Relaxed surfaces of IrV3O9 (C2/c)

Miller indices refer to the conventional cell with roughly a = 14.4 Å, b = 7.1 Å, c = 10.3 Å, beta = 126.2°. A slab's termination, or an adsorbate's site, needn't be the most stable one. Unless it was free, the lattice is the bulk crystal's, which may come from another functional.

A (111) slab (6 Ir, 54 O and 18 V atoms), relaxed in r2SCAN+U with the first 29 atoms held:
78
Lattice="7.8524 0 0 2.1839 12.0421 0 0 0 28.2518" pbc="T T F"
O 4.638 6.228 11.832
O 7.391 8.328 12.014
O 2.293 10.428 12.196
O 7.728 3.948 12.524
O 2.291 5.325 12.992
V 4.9 0.565 13.175
V 3.855 5.861 13.266
O 3.228 0.506 13.719
V 7.66 8.006 13.72
O 7.941 11.276 13.719
O 5.652 1.989 13.882
O 0.425 0.453 14.045
O 7.743 6.353 13.978
O 4.746 4.614 14.126
Ir 8.673 4.614 14.126
Ir 9.765 10.635 14.126
O 9.068 8.775 14.207
O 1.75 2.874 14.274
O 3.841 7.239 14.37
V 1.833 1.222 14.531
O 6.265 8.721 14.533
O 3.736 9.994 14.532
V 5.638 3.367 14.986
V 4.593 8.663 15.077
O 7.202 3.903 15.259
O 1.765 5.279 15.728
O 9.384 10.842 16.056
O 2.102 0.9 16.238
O 4.855 3 16.42
O 2.104 8.515 7.213
O 7.652 1.917 7.952
O 5.356 0.665 8.639
V 2.259 8.131 8.733
O 3.339 6.749 8.83
V 6.853 1.317 9.185
O 8.471 7.854 9.446
V 2.726 3.311 9.558
O 2.979 9.469 9.638
O 3 1.659 9.703
O 4.024 4.333 9.778
Ir 4.785 6.145 9.919
O 5.655 7.925 9.865
Ir 6.197 12.024 9.905
O 0.018 0.094 10.005
O 7.1 10.269 9.992
O 1.203 3.98 10.067
V 7.133 8.611 10.293
O 6.562 2.62 10.392
O 6.581 5.385 10.4
V 3.058 10.823 10.761
V 7.447 4.035 10.879
O 4.672 11.252 10.956
O 4.83 0.67 11.475
O 4.66 8.642 16.768
O 7.037 9.911 17.27
V 1.995 5.225 17.411
V 8.612 10.435 17.499
O 2.899 3.877 17.877
O 2.887 6.653 17.889
V 2.351 0.608 17.984
O 5.543 4.86 18.149
O 8.341 5.255 18.218
Ir 4.697 3.133 18.306
O 9.515 9.215 18.319
O 4.679 11 18.271
O 3.775 1.374 18.435
Ir 5.496 9.188 18.358
O 6.436 7.53 18.562
O 8.579 11.833 18.562
O 0.965 1.295 18.8
V 6.736 5.846 18.931
V 2.656 7.937 19.126
O 6.127 2.51 19.383
V 7.162 1.091 19.498
O 4.168 8.593 19.647
O 1.894 7.383 20.386
O 6.728 5.563 20.483
O 7.277 0.683 21.009

A (111) slab (6 Ir, 54 O and 18 V atoms), relaxed in r2SCAN+U with the first 29 atoms held:
78
Lattice="7.8524 0 0 2.1839 12.0421 0 0 0 28.2518" pbc="T T F"
O 4.638 6.228 11.832
O 7.391 8.328 12.014
O 2.293 10.428 12.196
O 7.728 3.948 12.524
O 2.291 5.325 12.992
V 4.9 0.565 13.175
V 3.855 5.861 13.266
O 3.228 0.506 13.719
V 7.66 8.006 13.72
O 7.941 11.276 13.719
O 5.652 1.989 13.882
O 0.425 0.453 14.045
O 7.743 6.353 13.978
O 4.746 4.614 14.126
Ir 8.673 4.614 14.126
Ir 9.765 10.635 14.126
O 9.068 8.775 14.207
O 1.75 2.874 14.274
O 3.841 7.239 14.37
V 1.833 1.222 14.531
O 6.265 8.721 14.533
O 3.736 9.994 14.532
V 5.638 3.367 14.986
V 4.593 8.663 15.077
O 7.202 3.903 15.259
O 1.765 5.279 15.728
O 9.384 10.842 16.056
O 2.102 0.9 16.238
O 4.855 3 16.42
O 2.104 8.513 7.211
O 7.652 1.915 7.95
O 5.356 0.664 8.639
V 2.26 8.131 8.732
O 3.342 6.75 8.83
V 6.853 1.317 9.184
O 8.473 7.852 9.446
V 2.728 3.311 9.561
O 2.978 9.471 9.636
O 3.001 1.659 9.706
O 4.025 4.334 9.779
Ir 4.787 6.145 9.919
O 5.656 7.926 9.865
Ir 6.198 12.024 9.905
O 0.019 0.096 10.006
O 7.103 10.269 9.99
O 1.202 3.982 10.065
V 7.135 8.611 10.292
O 6.563 2.621 10.39
O 6.582 5.386 10.4
V 3.058 10.824 10.76
V 7.448 4.036 10.878
O 4.672 11.25 10.955
O 4.83 0.669 11.475
O 4.663 8.632 16.768
O 7.046 9.886 17.269
V 1.993 5.219 17.411
V 8.617 10.427 17.499
O 2.899 3.874 17.88
O 2.89 6.644 17.893
V 2.354 0.589 17.979
O 5.543 4.862 18.155
O 8.337 5.254 18.215
O 4.668 10.976 18.237
Ir 4.695 3.125 18.305
O 1.677 9.209 18.311
O 3.777 1.356 18.429
Ir 5.513 9.169 18.361
O 6.478 7.547 18.645
O 8.574 11.817 18.568
O 0.969 1.267 18.804
V 6.737 5.83 18.946
V 2.663 7.932 19.123
O 6.13 2.497 19.372
V 7.161 1.078 19.499
O 4.178 8.588 19.644
O 1.898 7.384 20.384
O 6.739 5.513 20.491
O 7.27 0.68 21.013

A (10-1) slab (6 Ir, 54 O and 18 V atoms), relaxed in r2SCAN+U with the first 40 atoms held:
78
Lattice="6.9841 0 0 0 11.5202 0 0 0 30.0272" pbc="T T F"
V 4.192 3.481 11.618
V 6.284 9.241 11.618
O 0.876 1.785 11.725
O 2.616 7.545 11.725
O 5.777 3.945 12.244
O 4.7 9.706 12.244
O 3.219 2.836 12.818
O 0.273 8.596 12.818
O 2.735 0.101 12.939
O 0.757 5.861 12.939
Ir 1.746 1.713 13.511
V 6.81 4.593 13.511
Ir 1.746 7.473 13.511
V 3.666 10.353 13.511
O 0.757 3.325 14.084
O 2.735 9.085 14.084
O 0.273 0.589 14.204
O 3.219 6.35 14.204
O 5.777 5.24 14.778
O 4.7 11.001 14.778
O 2.616 1.641 15.298
O 0.876 7.401 15.298
V 4.192 5.705 15.405
V 6.284 11.465 15.405
O 3.492 4.204 15.994
O 0 9.964 15.994
V 2.792 2.703 16.582
V 0.7 8.463 16.582
O 6.108 1.007 16.689
O 4.368 6.767 16.689
O 1.207 3.167 17.209
O 2.285 8.927 17.209
O 3.765 2.058 17.783
O 6.711 7.818 17.783
O 6.227 5.083 17.904
O 4.249 10.843 17.904
Ir 5.238 0.935 18.476
V 0.174 3.815 18.476
Ir 5.238 6.695 18.476
V 3.318 9.575 18.476
O 0.58 4.901 7.485
O 2.912 10.661 7.485
O 5.037 0.194 8.946
O 0.56 1.141 8.877
V 6.94 5.031 8.929
O 5.44 5.954 8.946
O 2.932 6.902 8.877
V 3.537 10.791 8.929
Ir 5.802 1.788 9.425
Ir 4.674 7.548 9.425
O 6.497 3.469 9.586
O 3.98 9.229 9.586
O 2.52 0.013 10.188
O 0.972 5.773 10.188
O 4.155 2.46 10.269
O 6.321 8.22 10.269
V 0.921 0.613 10.492
V 2.571 6.374 10.492
O 3.472 4.979 11.074
O 0.02 10.739 11.074
O 6.253 2.534 19.053
O 4.223 8.294 19.053
O 3.827 5.581 19.365
O 6.649 11.341 19.365
O 1.257 4.506 19.642
O 2.235 10.266 19.642
O 4.199 1.075 20.18
O 6.278 6.835 20.18
V 2.664 5.104 20.472
V 0.828 10.864 20.472
O 1.563 0.722 21.244
O 1.929 6.482 21.244
O 3.093 3.597 21.273
O 0.399 9.357 21.273
V 3.168 1.727 21.356
V 0.324 7.487 21.356
O 3.789 1.395 22.761
O 6.687 7.155 22.761

A (100) slab (4 Ir, 36 O and 12 V atoms), relaxed in r2SCAN+U with the first 18 atoms held:
52
Lattice="6.9841 0 0 0 10.05 0 0 0 25.1445" pbc="T T F"
O 5.777 0.469 11.167
O 1.207 5.494 11.167
O 0.757 2.382 11.495
O 6.227 7.407 11.495
V 2.792 4.947 11.723
V 4.192 9.972 11.723
O 3.219 1.208 12.174
O 3.765 6.233 12.174
O 2.616 3.842 12.971
O 4.368 8.867 12.971
Ir 1.746 2.067 13.176
Ir 5.238 7.092 13.176
O 0.876 0.291 13.382
O 6.108 5.316 13.382
O 0.273 2.925 14.179
O 6.711 7.95 14.179
V 6.284 4.211 14.63
V 0.7 9.236 14.63
O 0.869 2.973 7.355
O 6.115 7.998 7.355
O 3.348 2.526 7.999
O 4.428 5.022 7.967
O 3.636 7.551 7.999
O 2.556 10.047 7.967
Ir 1.547 1.657 8.203
Ir 5.437 6.682 8.203
V 4.272 3.595 8.877
V 2.712 8.62 8.877
O 0.364 0.483 9.089
O 6.62 5.508 9.089
O 5.744 2.797 9.519
O 1.24 7.822 9.519
V 6.782 1.653 10.302
V 0.202 6.678 10.302
O 3.454 4.081 10.351
O 3.53 9.106 10.351
O 2.719 1.777 14.875
O 4.265 6.802 14.875
O 4.717 3.621 15.254
O 2.267 8.646 15.254
V 3.588 2.57 16.047
O 0.171 5.011 15.961
V 3.396 7.595 16.047
O 6.813 10.036 15.961
O 4.481 1.428 17.022
O 2.497 3.569 16.984
O 2.504 6.453 17.022
O 4.487 8.594 16.984
V 1.455 5.005 17.184
V 5.53 10.03 17.184
O 0.824 4.977 18.621
O 6.16 10.002 18.621

A (100) slab (4 Ir, 36 O and 12 V atoms), relaxed in r2SCAN+U with the first 18 atoms held:
52
Lattice="6.9841 0 0 0 10.05 0 0 0 25.1445" pbc="T T F"
O 5.777 0.469 11.167
O 1.207 5.494 11.167
O 0.757 2.382 11.495
O 6.227 7.407 11.495
V 2.792 4.947 11.723
V 4.192 9.972 11.723
O 3.219 1.208 12.174
O 3.765 6.233 12.174
O 2.616 3.842 12.971
O 4.368 8.867 12.971
Ir 1.746 2.067 13.176
Ir 5.238 7.092 13.176
O 0.876 0.291 13.382
O 6.108 5.316 13.382
O 0.273 2.925 14.179
O 6.711 7.95 14.179
V 6.284 4.211 14.63
V 0.7 9.236 14.63
O 3.803 2.56 7.555
O 3.181 7.585 7.555
O 1.254 3.461 8.095
O 5.73 8.486 8.095
O 2.715 0.147 8.237
Ir 2.107 1.961 8.204
O 4.269 5.172 8.237
Ir 4.877 6.986 8.204
V 4.219 3.597 8.879
V 2.765 8.622 8.879
O 0.53 1.09 9.059
O 6.454 6.115 9.059
O 5.69 3.018 9.641
O 1.294 8.043 9.641
V 6.688 1.739 10.362
O 3.325 3.994 10.391
V 0.296 6.764 10.362
O 3.659 9.019 10.391
O 2.73 1.774 14.862
O 4.254 6.799 14.862
O 4.718 3.623 15.26
O 2.267 8.648 15.26
V 3.588 2.565 16.043
O 0.169 5.01 15.961
V 3.396 7.59 16.043
O 6.816 10.035 15.961
O 4.479 1.42 17.017
O 2.486 3.553 16.977
O 2.505 6.445 17.017
O 4.498 8.578 16.977
V 1.456 4.999 17.181
V 5.528 10.024 17.181
O 0.826 4.975 18.619
O 6.158 10 18.619

A (11-2) slab (6 Ir, 54 O and 18 V atoms), relaxed in r2SCAN+U with the first 31 atoms held:
78
Lattice="7.8524 0 0 3.6492 12.7995 0 0 0 26.9705" pbc="T T F"
O 3.54 7.871 11.254
O 8.287 10.013 11.432
Ir 8.667 11.953 11.498
O 5.399 1.093 11.565
O 2.293 3.236 11.742
V 6.181 2.461 12.13
O 7.49 7.358 12.076
O 6.843 12.265 12.19
O 7.745 2.116 12.622
V 3.457 7.893 12.926
O 8.271 4.818 13.052
V 8.243 6.458 13.386
O 9.364 11.772 13.351
O 4.315 12.087 13.45
Ir 1.364 3.138 13.485
O 5.29 3.138 13.485
O 2.062 6.988 13.521
O 3.188 9.537 13.485
O 4.864 7.303 13.619
V 5.986 12.617 13.584
O 2.308 1.458 13.919
V 10.772 11.182 14.044
O 2.834 4.16 14.348
V 4.398 3.814 14.84
O 7.385 6.81 14.781
O 6.738 11.717 14.895
O 8.286 3.04 15.228
O 5.181 5.182 15.406
Ir 5.561 7.122 15.472
O 5.942 9.062 15.539
O 10.689 11.204 15.716
O 8.792 6.263 7.273
O 6.489 12.687 7.53
O 10.697 12.025 8.178
O 6.305 4.623 8.264
O 3.126 6.897 8.593
V 9.325 6.404 8.737
O 3.679 9.539 8.888
V 2.757 0.086 9.085
O 2.154 1.831 9.398
V 3.495 11.25 9.383
O 3.96 3.821 9.556
O 1.398 4.75 9.551
V 5.551 4.654 9.649
O 8.444 7.761 9.578
Ir 4.418 7.942 9.583
O 5.132 11.878 9.747
O 7.923 12.313 9.737
V 2.379 3.393 10.074
O 5.277 6.254 10.162
O 5.97 8.905 10.359
V 7.56 8.606 10.825
O 10.406 11.494 10.838
O 6.386 3.68 10.909
O 4.371 2.444 15.952
O 3.786 7.581 16.114
V 6.77 10.392 16.095
O 8.342 9.966 16.492
V 8.145 3.041 16.917
O 8.76 12.674 16.94
O 9.044 7.186 17.189
V 5.084 1.517 17.257
O 6.169 7 17.323
Ir 9.805 10.975 17.364
O 6.707 2.09 17.466
O 7.848 4.618 17.482
V 2.854 7.728 17.571
O 5.981 10.881 17.631
O 1.598 2.38 17.769
V 7.666 6.386 17.926
O 2.742 9.43 18.155
O 11.164 11.991 18.34
O 4.007 1.815 18.562
O 3.462 6.862 18.743
V 4.942 11.822 18.679
Ir 2.308 1.079 19.037
O 7.661 6.581 19.493
O 5.314 12.582 20.249

A (310) slab (8 Ir, 72 O and 24 V atoms), relaxed in r2SCAN+U with the first 41 atoms held:
104
Lattice="10.05 0 0 -4.1331 11.922 0 0 0 27.6125" pbc="T T F"
V 5.103 4.506 11.503
O -0.859 10.075 11.619
O -0.291 2.03 12.046
O -1.208 4.665 12.103
O 2.253 10.313 12.122
O 2.1 0.64 12.198
V 0.078 5.735 12.171
V -1.621 8.7 12.197
Ir 7.983 2.892 12.281
V 5.839 0.049 12.39
O 3.817 5.145 12.363
O -0.469 7.393 12.439
V 3.404 9.006 12.364
O 7.125 1.119 12.458
O 6.208 3.755 12.515
O 2.643 7.632 12.942
V 0.814 1.279 13.058
O 1.183 5.295 13.351
O 4.556 9.515 13.591
O -2.382 8.963 13.665
O 0 0 13.947
O 5.025 0 13.947
Ir 2.958 5.961 13.947
O 8.299 2.959 14.23
O 1.361 2.406 14.303
O 4.734 6.627 14.543
V 5.103 10.643 14.836
O 3.274 4.29 14.953
O -0.291 8.167 15.38
O -1.208 10.803 15.436
V 2.513 2.916 15.531
O 6.386 4.529 15.456
O 2.1 6.777 15.532
V 0.078 11.873 15.504
Ir -2.067 9.03 15.614
V 7.538 3.222 15.697
V 5.839 6.187 15.724
O 3.817 11.282 15.697
O 3.664 1.609 15.772
O 7.125 7.257 15.792
O 6.208 9.892 15.849
O 0.977 11.52 6.591
O -3.562 11.09 7.377
O 0.34 5.882 7.514
O 4.202 2.428 7.712
O 8.129 3.541 7.701
Ir -1.304 5.237 7.957
V 1.376 11.447 8.109
O 2.215 9.85 8.287
O 7.558 6.535 8.427
O 6.657 0.958 8.491
O 2.371 4.383 8.67
O 9.396 1.278 8.808
V 7.924 2.099 8.838
V 5.939 11.437 8.819
V 1.48 5.826 8.935
O 2.438 7.184 8.86
O 5.248 7.822 8.875
V 3.424 2.917 8.997
Ir 3.558 8.852 9.064
O -0.046 11.291 9.08
O 4.576 10.482 9.264
V 6.522 7.161 9.732
O 2.647 1.635 9.777
O -2.879 11.245 10.018
O 4.639 3.472 10.202
O 7.676 2.765 10.346
O 0.864 5.77 10.593
Ir -1.129 11.829 10.613
O 5.964 5.845 10.677
O -2.742 8.219 10.875
O 4.138 8.54 10.92
O 4.715 0.622 11.315
O 6.813 1.842 16.367
V 0.82 7.411 16.412
O 8.77 3.685 16.828
O 1.092 11.579 16.922
O 1.639 3.048 16.997
O 0.058 6.132 17.304
O 5.08 6.177 17.264
Ir 7.17 0.11 17.371
O 1.398 8.553 17.587
O -1.689 9.131 17.55
O 8.925 0.666 18.002
V -0.657 4.738 18.163
O 3.454 10.302 18.23
V 4.732 0.58 18.551
O 3.897 2.033 18.602
O 2.963 4.828 18.558
Ir 2.149 3.084 18.83
V 4.206 5.969 18.846
V 2.569 8.985 18.896
O 8.182 5.225 19.039
V 0.067 0.258 19.112
O 6.318 0.755 19.135
V -1.674 9.892 19.056
O 1.29 1.378 19.231
O -3.369 10.619 19.232
O -0.439 11.268 19.188
O 0.465 3.972 19.253
O 3.566 7.574 19.295
O 5.181 5.431 19.962
O 1.727 9.465 20.149
O -1.457 8.826 20.191

A (11-3) slab (8 Ir, 72 O and 24 V atoms), relaxed in r2SCAN+U with the first 47 atoms held:
104
Lattice="7.8524 0 0 -1.0972 18.0727 0 0 0 28.0897" pbc="T T F"
O 6.195 2.473 11.677
V 6.563 11.662 11.731
O 4.301 17.814 11.722
V 3.496 10.16 11.864
O 2.097 16.089 11.974
O 5.168 10.648 12.111
O 5.94 7.707 12.297
O 0.118 10.934 12.277
O 2.293 1.792 12.366
V 6.181 0.951 12.574
O 6.294 13.143 12.638
V -0.348 7.261 12.701
O 3.54 6.421 12.909
O 7.745 0.506 12.978
O 4.618 15.352 12.998
O -0.432 15.638 13.164
O 2.639 10.197 13.302
V 1.24 16.125 13.411
V 6.025 14.624 13.544
O 7.49 5.74 13.598
O 0.435 8.472 13.553
Ir 1.364 1.313 14.045
O 5.29 1.313 14.045
O 0.419 3.047 13.991
Ir 0.815 10.349 14.045
O 1.211 17.652 14.098
V 3.457 6.075 14.545
O 1.195 12.227 14.536
O 1.992 14.959 14.492
V 0.39 4.574 14.678
O 6.843 10.502 14.788
O 2.062 5.061 14.926
O 2.834 2.12 15.112
O 4.864 5.347 15.091
O 5.943 14.278 15.181
V 1.978 13.438 15.389
V 4.398 1.675 15.516
O 3.188 7.556 15.452
O 0.434 0.834 15.724
O 1.512 9.765 15.813
O 3.542 12.992 15.793
O 4.315 10.051 15.978
O 7.385 4.61 16.116
V 5.986 10.539 16.226
O 4.384 0.153 16.412
O 5.181 2.885 16.368
V 2.919 9.037 16.359
O 1.668 17.602 7.509
O 6.743 14.319 7.968
O 5.934 16.966 8.084
O 1.525 12.834 8.591
O 0.849 5.766 8.732
O 4.268 12.685 8.755
Ir -0.24 13.037 8.859
V 6.571 15.876 9.02
O 6.281 3.451 9.097
V 1.626 17.487 9.074
O 3.132 16.752 9.543
O 0.336 16.378 9.562
O 2.16 1.067 9.741
V 3.011 12.808 9.706
O 6.758 11.893 10.011
O 3.068 6.051 10.123
V 1.408 5.606 10.189
O 3.857 3.07 10.407
O 5.592 15.626 10.415
V 5.547 3.631 10.477
O 1.28 3.805 10.659
O 2.841 11.303 10.719
O 3.215 14.175 10.687
V 2.318 2.408 10.806
O 5.595 5.309 10.939
O 3.544 8.595 11.246
Ir 3.852 15.971 11.182
O 0.561 6.781 11.284
Ir 4.432 6.821 11.297
Ir 5.051 13.81 16.766
O 4.059 15.568 16.821
Ir 5.499 4.757 16.894
O 1.156 13.613 16.975
O 5.915 12.125 17.072
O 6.673 9.549 17.256
V 0.334 0.595 17.401
O 3.65 4.778 17.464
O 5.528 6.61 17.541
V 4.023 17.094 17.509
O 5.625 17.698 17.839
O 6.406 14.607 17.924
O 3.093 8.521 17.975
O 0.516 17.806 18.103
O 0.198 2.115 18.162
V 0.179 14.341 18.226
O 6.106 4.191 18.663
V 4.475 7.418 18.701
O 1.139 4.796 18.833
O 2.916 17.082 18.821
V 2.905 4.768 19.042
V -0.181 3.63 19.128
Ir 1.209 16.249 19.054
O 5.347 8.343 19.623
O 3.607 6.283 19.73
O 3.349 3.505 19.879
O 0.543 14.719 19.932
O 7.587 3.268 20.656

A (11-1) slab (4 Ir, 36 O and 12 V atoms), relaxed in r2SCAN+U with the first 21 atoms held:
52
Lattice="7.8524 0 0 0.5433 8.9046 0 0 0 25.7579" pbc="T T F"
V 7.122 2.349 10.813
O 7.391 0.628 11.047
O 3.089 3.208 11.336
V 8.204 7.812 11.281
O 6.808 7.267 12.217
O 1.759 7.593 12.164
O 7.04 3.116 12.3
V 5.137 6.733 12.333
O 5.165 5.116 12.765
V 3.075 2.596 12.992
O 2.293 1.119 13.097
O 4.28 7.67 13.424
O 4.639 2.506 13.587
O 2.184 3.806 13.903
Ir 6.11 3.806 13.903
Ir 2.456 8.258 13.903
O 7.581 5.106 14.22
O 0.631 8.846 14.383
O 2.075 6.492 14.709
V 1.292 5.016 14.814
O 7.055 2.496 15.041
O 6.008 0.727 6.852
O 5.551 3.312 7.416
V 6.295 4.804 7.612
O 5.209 6.109 7.969
Ir 5.215 1.523 8.149
O 7.764 4.845 8.399
Ir 1.407 6.05 8.744
O 2.802 7.432 8.661
O 3.398 2.054 8.832
O 2.612 4.575 8.758
O 5.292 8.713 8.989
V 4.428 7.29 9.072
V 2.46 3.134 9.693
O 8.104 7.223 9.669
O 5.696 2.505 9.929
O 0.751 2.741 9.873
O 4.424 6.719 10.714
O 5.118 4.73 15.367
O 2.658 0.067 15.51
V 7.132 0.877 15.602
O 5.374 0.362 15.891
O 1.596 4.205 16.361
V 3.863 0.1 16.643
O 0.137 0.874 16.939
V 5.048 5.511 16.912
O 4.529 7.316 17.135
O 3.384 1.63 17.457
O 6.481 5.403 17.546
V 2.638 3.309 17.601
O 3.944 4.452 17.866
O 1.803 3.305 18.918

A (31-3) slab (8 Ir, 72 O and 24 V atoms), relaxed in r2SCAN+U with the first 51 atoms held:
104
Lattice="11.5202 0 0 4.982 11.5929 0 0 0 28.9375" pbc="T T F"
O 3.341 3.692 11.677
O 10.641 9.333 11.74
V 11.909 8.247 11.858
V 8.039 1.41 12.017
O 5.502 5.797 12.1
V 10.797 5.07 12.448
O 11.262 6.77 12.561
O 4.881 11.12 12.587
O 8.684 0.017 12.685
O 12.298 4.185 12.681
O 4.393 8.354 12.676
Ir 9.029 9.982 12.681
Ir 14.789 9.982 12.681
O 1.815 1.601 12.8
O 13.177 8.843 12.774
V 2.279 3.301 12.913
O 7.575 2.574 13.262
V 5.037 6.961 13.345
V 1.167 0.124 13.503
O 7.417 10.63 13.621
O 9.736 4.679 13.685
O 9.101 8.431 13.922
O 10.153 11.016 13.938
O 6.538 7.341 14.176
O 2.924 3.666 14.414
O 3.976 6.251 14.43
O 5.659 4.052 14.731
O 14.861 10.003 14.667
V 6.927 2.965 14.849
V 8.039 7.722 15.007
O 0.52 0.515 15.09
V 10.797 11.381 15.439
O 6.28 1.489 15.552
O 11.419 5.839 15.578
O 10.931 3.072 15.667
Ir 4.047 4.7 15.671
Ir 9.807 4.7 15.671
O 8.684 6.328 15.676
O 12.298 10.497 15.671
O 8.195 3.562 15.765
O 13.335 7.912 15.791
V 13.799 9.612 15.903
V 11.575 1.679 16.335
O 7.575 8.885 16.252
V 12.687 6.435 16.494
O 2.435 5.349 16.612
O 9.736 10.991 16.675
O 4.119 3.149 16.913
O 5.171 5.735 16.928
O 1.556 2.06 17.167
O 14.444 9.977 17.405
O 12.238 2.467 7.922
O 15.105 9.601 8.138
O 4.794 1.333 8.899
O 8.303 8.825 8.939
O 0.061 0.1 9.198
V 12.231 1.731 9.316
V 4.334 10.071 9.44
O 5.715 9.004 9.783
O 5.378 4.032 9.919
O 6.987 6.481 9.859
V 7.307 8.32 10.046
O 2.309 1.778 10.057
Ir 3.958 2.7 10.105
O 8.629 1.689 10.419
O 11.131 2.569 10.448
O 12.443 7.958 10.385
V 5.008 0.713 10.5
Ir 9.496 3.362 10.747
V 6.413 5.118 10.719
O 10.22 5.108 10.807
O 14.703 10 10.754
O 7.785 4.187 11.103
O 8.845 11.302 11.226
O 6.417 0.904 11.501
O 7.876 8.822 11.599
O 10.589 0.901 17.441
O 9.596 4.588 17.671
O 6.85 0.549 17.882
V 3.128 2.292 17.906
V 7.25 9.333 17.932
O 5.928 10.392 17.965
O 12.045 6.784 18.055
V 5.789 6.23 18.416
O 6.705 7.735 18.47
O 11.431 9.575 18.526
O 3.964 1.028 18.587
Ir 15.619 10.839 18.625
Ir 10.246 11.133 18.577
O 8.589 9.931 18.768
O 6.895 5.031 18.936
V 8.561 4.191 19.003
V 11.846 8.099 19.304
V 7.587 0.776 19.39
O 8.08 2.489 19.366
O 4.474 6.561 19.478
O 13.992 11.444 19.559
O 4.417 9.496 19.974
O 13.477 8.121 20.06
O 6.25 0.157 20.312
O 9.3 4.724 20.284
O 10.74 7.699 20.346
V 3.67 7.984 20.406
O 3.928 7.759 21.94

A (221) slab (10 Ir, 90 O and 30 V atoms), relaxed in r2SCAN+U with the first 88 atoms held:
130
Lattice="7.8524 0 0 -0.3788 19.9232 0 0 0 31.5712" pbc="T T F"
O 4.639 10.833 11.636
O 6.505 15.817 11.641
O 5.378 18.365 11.695
O 3.702 15.696 11.948
O 7.391 7.691 11.956
Ir 7.202 17.652 11.956
O 2.849 19.609 11.964
O 1.174 16.94 12.217
O 2.291 4.548 12.276
O 0.047 19.488 12.271
O 5.652 1.1 12.437
O 7.055 12.079 12.386
V 2.031 15.524 12.467
O 2.293 9.705 12.579
V 3.855 5.014 12.656
V 1.833 0.213 12.91
O 1.75 1.882 13.008
Ir 0.82 3.613 13.232
O 4.746 3.613 13.232
O 7.743 5.345 13.457
V 7.66 7.014 13.555
V 5.638 2.213 13.809
O 6.822 17.445 13.886
O 3.841 6.127 14.028
V 7.083 11.626 13.998
O 2.059 15.071 14.079
O 7.202 2.678 14.189
O 1.215 7.662 14.194
O 0.088 10.21 14.248
O 6.265 7.541 14.501
Ir 1.912 9.498 14.509
O 5.412 11.454 14.517
O 1.723 19.459 14.509
O 3.736 8.785 14.77
O 2.609 11.333 14.824
O 4.475 16.317 14.829
O 1.765 3.924 14.939
V 4.593 7.369 15.02
O -0.017 12.868 14.99
O 4.855 1.55 15.132
V 6.039 16.782 15.209
V 4.016 11.981 15.463
O 3.934 13.65 15.562
Ir 3.004 15.382 15.786
O 6.93 15.382 15.786
O 2.074 17.113 16.01
V 1.992 18.783 16.109
O 1.532 9.29 16.439
V -0.031 13.981 16.362
V 1.794 3.471 16.551
O 4.622 6.916 16.632
O 6.025 17.895 16.581
O 1.533 14.447 16.743
O 3.399 19.431 16.747
O 2.651 2.055 16.801
Ir 4.475 1.343 17.062
O 0.122 3.299 17.07
O 4.285 11.304 17.062
O 0.596 19.31 17.054
O 6.299 0.63 17.323
O 5.172 3.178 17.377
O 7.038 8.162 17.382
O 2.546 4.713 17.543
O 3.949 15.692 17.493
V 6.777 19.137 17.573
O 7.039 13.318 17.685
V 0.749 8.628 17.762
V 6.579 3.826 18.016
O 6.497 5.495 18.115
O 1.641 7.227 18.339
Ir 5.567 7.227 18.339
O 4.637 8.958 18.563
V 4.555 10.628 18.662
V 2.532 5.826 18.915
O 4.094 1.136 18.992
O 0.735 9.74 19.134
V 3.978 15.24 19.104
O 6.806 18.684 19.185
O 4.096 6.292 19.296
O 5.962 11.276 19.3
O 4.835 13.823 19.354
O 6.848 3.149 19.615
O 3.159 11.155 19.608
Ir 6.659 13.111 19.615
O 2.306 15.067 19.623
O 1.748 0.007 19.935
O 0.63 12.399 19.877
O 7.356 14.946 19.931
O 2.661 8.057 7.352
V 2.277 7.825 8.89
O 1.917 13.868 8.951
O 0.483 8.103 9.207
O 2.654 6.319 9.302
O 4.897 15.934 9.475
O 7.456 12.737 9.698
O 5.691 8.059 9.772
O 5.013 0.327 9.86
O 3.086 9.144 9.997
V 1.242 13.138 10.167
V 7.096 8.493 10.336
O 7.126 10.23 10.628
O 2.178 11.695 10.607
O 5.079 13.422 10.607
Ir 6.104 11.844 10.751
V 5.081 15.221 10.868
V 3.058 10.301 11.209
O 4.58 5.667 11.414
V 4.531 19.802 11.371
O 1.274 14.223 11.604
O 4.76 16.515 19.99
V 1.478 10.965 20.186
V 3.305 0.504 20.324
O 1.842 5.11 20.297
V 0.893 15.693 20.421
O 0.808 17.342 20.691
Ir -0.176 19.022 20.85
O 3.812 19.04 20.932
O 7.275 0.863 21.182
V 7.071 2.536 21.25
V 4.746 17.614 21.423
O 3.256 1.661 21.605
O 1.385 10.525 21.71
O 0.543 3.4 21.853
O 6.332 18.073 21.932
Ir 2.124 4.407 22.052
O 5.695 2.938 22.254
O 4.017 16.868 22.617
V 4.017 2.758 22.849
O 3.418 4.435 23.323
O 3.934 1.952 24.197
